Relaxed crystal structures

SrMg3SnN4 (Cm), relaxed in r2SCANh:
{"group": "Cm", "cell": {"a": 12.054, "b": 3.444, "c": 8.51, "beta": 134.39}, "sites": [["Sr", "2a", 0, 0, 0], ["Mg", "2a", 0.1762, 0, 0.84], ["Mg", "2a", 0.3686, 0, 0.554], ["Mg", "2a", 0.8033, 0, 0.1842], ["Sn", "2a", 0.6291, 0, 0.4577], ["N", "2a", 0.2321, 0, 0.6575], ["N", "2a", 0.4002, 0, 0.1833], ["N", "2a", 0.5884, 0, 0.8556], ["N", "2a", 0.7474, 0, 0.3628]]}

BaMg3TiN4 (Cm), relaxed in r2SCANh:
{"group": "Cm", "cell": {"a": 11.784, "b": 3.508, "c": 8.417, "beta": 134.26}, "sites": [["Ba", "2a", 0, 0, 0], ["Mg", "2a", 0.1851, 0, 0.5553], ["Mg", "2a", 0.3749, 0, 0.1946], ["Mg", "2a", 0.651, 0, 0.83], ["Ti", "2a", 0.8203, 0, 0.4566], ["N", "2a", 0.2541, 0, 0.8542], ["N", "2a", 0.4043, 0, 0.6174], ["N", "2a", 0.6203, 0, 0.3694], ["N", "2a", 0.7784, 0, 0.197]]}

BaMg3SiN4 (Cm), relaxed in r2SCANh:
{"group": "Cm", "cell": {"a": 11.732, "b": 3.355, "c": 8.326, "beta": 134.37}, "sites": [["Ba", "2a", 0, 0, 0], ["Mg", "2a", 0.1871, 0, 0.5605], ["Mg", "2a", 0.3807, 0, 0.208], ["Mg", "2a", 0.6467, 0, 0.8276], ["Si", "2a", 0.8056, 0, 0.4426], ["N", "2a", 0.2588, 0, 0.8638], ["N", "2a", 0.3958, 0, 0.601], ["N", "2a", 0.6251, 0, 0.3733], ["N", "2a", 0.7849, 0, 0.2183]]}

BaMg3GeN4 (Cm), relaxed in r2SCANh:
{"group": "Cm", "cell": {"a": 11.904, "b": 3.413, "c": 8.434, "beta": 134.59}, "sites": [["Ba", "2a", 0, 0, 0], ["Mg", "2a", 0.1856, 0, 0.56], ["Mg", "2a", 0.3804, 0, 0.2014], ["Mg", "2a", 0.6516, 0, 0.8326], ["Ge", "2a", 0.8113, 0, 0.448], ["N", "2a", 0.2587, 0, 0.8618], ["N", "2a", 0.4054, 0, 0.623], ["N", "2a", 0.6205, 0, 0.3736], ["N", "2a", 0.7862, 0, 0.2089]]}

SrMg3GeN4 (Cm), relaxed in r2SCANh:
{"group": "Cm", "cell": {"a": 11.766, "b": 3.34, "c": 8.37, "beta": 134.54}, "sites": [["Sr", "2a", 0, 0, 0], ["Mg", "2a", 0.1711, 0, 0.8239], ["Mg", "2a", 0.3636, 0, 0.5528], ["Mg", "2a", 0.8113, 0, 0.1879], ["Ge", "2a", 0.6249, 0, 0.4323], ["N", "2a", 0.2031, 0, 0.6089], ["N", "2a", 0.412, 0, 0.1812], ["N", "2a", 0.588, 0, 0.8559], ["N", "2a", 0.741, 0, 0.3557]]}

CaMg2Ga2N4 (Cm), relaxed in r2SCANh:
{"group": "Cm", "cell": {"a": 11.331, "b": 3.284, "c": 8.139, "beta": 132.52}, "sites": [["Ca", "2a", 0, 0, 0], ["Mg", "2a", 0.2046, 0, 0.8529], ["Mg", "2a", 0.6698, 0, 0.4879], ["Ga", "2a", 0.4122, 0, 0.6166], ["Ga", "2a", 0.8519, 0, 0.2167], ["N", "2a", 0.2807, 0, 0.6906], ["N", "2a", 0.4382, 0, 0.1908], ["N", "2a", 0.627, 0, 0.9129], ["N", "2a", 0.8483, 0, 0.447]]}

BaMg2Al2N4 (Cm), relaxed in r2SCANh:
{"group": "Cm", "cell": {"a": 11.554, "b": 3.38, "c": 8.238, "beta": 134.47}, "sites": [["Ba", "2a", 0, 0, 0], ["Mg", "2a", 0.1838, 0, 0.8214], ["Mg", "2a", 0.3785, 0, 0.5513], ["Al", "2a", 0.646, 0, 0.4566], ["Al", "2a", 0.8155, 0, 0.1885], ["N", "2a", 0.2255, 0, 0.6175], ["N", "2a", 0.4151, 0, 0.2159], ["N", "2a", 0.6162, 0, 0.8713], ["N", "2a", 0.7602, 0, 0.357]]}

Cs2Mg3Te4 (Ibam), relaxed in r2SCANh:
{"group": "Ibam", "cell": {"a": 6.718, "b": 13.035, "c": 15.791}, "sites": [["Cs", "8j", 0.2326, 0.3785, 0], ["Mg", "4a", 0, 0, 0.25], ["Mg", "8g", 0, 0.2674, 0.25], ["Te", "16k", 0.2251, 0.1318, 0.1474]]}

SrMg2Al2N4 (Cm), relaxed in r2SCANh:
{"group": "Cm", "cell": {"a": 11.464, "b": 3.309, "c": 8.15, "beta": 134.58}, "sites": [["Sr", "2a", 0, 0, 0], ["Mg", "2a", 0.1788, 0, 0.5511], ["Mg", "2a", 0.6438, 0, 0.8251], ["Al", "2a", 0.3764, 0, 0.1853], ["Al", "2a", 0.8149, 0, 0.4575], ["N", "2a", 0.265, 0, 0.8708], ["N", "2a", 0.4004, 0, 0.6282], ["N", "2a", 0.5987, 0, 0.3471], ["N", "2a", 0.7995, 0, 0.2107]]}

SrMg3SiN4 (I41/a), relaxed in r2SCANh:
{"group": "I4_1/a", "origin": 2, "cell": {"a": 11.494, "c": 13.513}, "sites": [["Sr", "16f", 0.2393, 0.0109, 0.3242], ["Mg", "16f", 0.0034, 0.3901, 0.8204], ["Mg", "16f", 0.0214, 0.4104, 0.5603], ["Mg", "16f", 0.0264, 0.4046, 0.0622], ["Si", "16f", 0.0357, 0.427, 0.3065], ["N", "16f", 0.0438, 0.0959, 0.4171], ["N", "16f", 0.0531, 0.0769, 0.2001], ["N", "16f", 0.0802, 0.0749, 0.6856], ["N", "16f", 0.0934, 0.0862, 0.9484]]}

CaMg3SiN4 (I41/a), relaxed in r2SCANh:
{"group": "I4_1/a", "origin": 2, "cell": {"a": 11.355, "c": 13.382}, "sites": [["Ca", "16f", 0.2258, 0.0148, 0.4044], ["Mg", "16f", 0.0065, 0.3843, 0.322], ["Mg", "16f", 0.0158, 0.0885, 0.0605], ["Mg", "16f", 0.0294, 0.0939, 0.5613], ["Si", "16f", 0.0398, 0.0694, 0.8033], ["N", "16f", 0.0398, 0.3992, 0.9138], ["N", "16f", 0.0538, 0.4287, 0.6991], ["N", "16f", 0.0876, 0.4226, 0.1843], ["N", "16f", 0.0992, 0.4199, 0.4537]]}
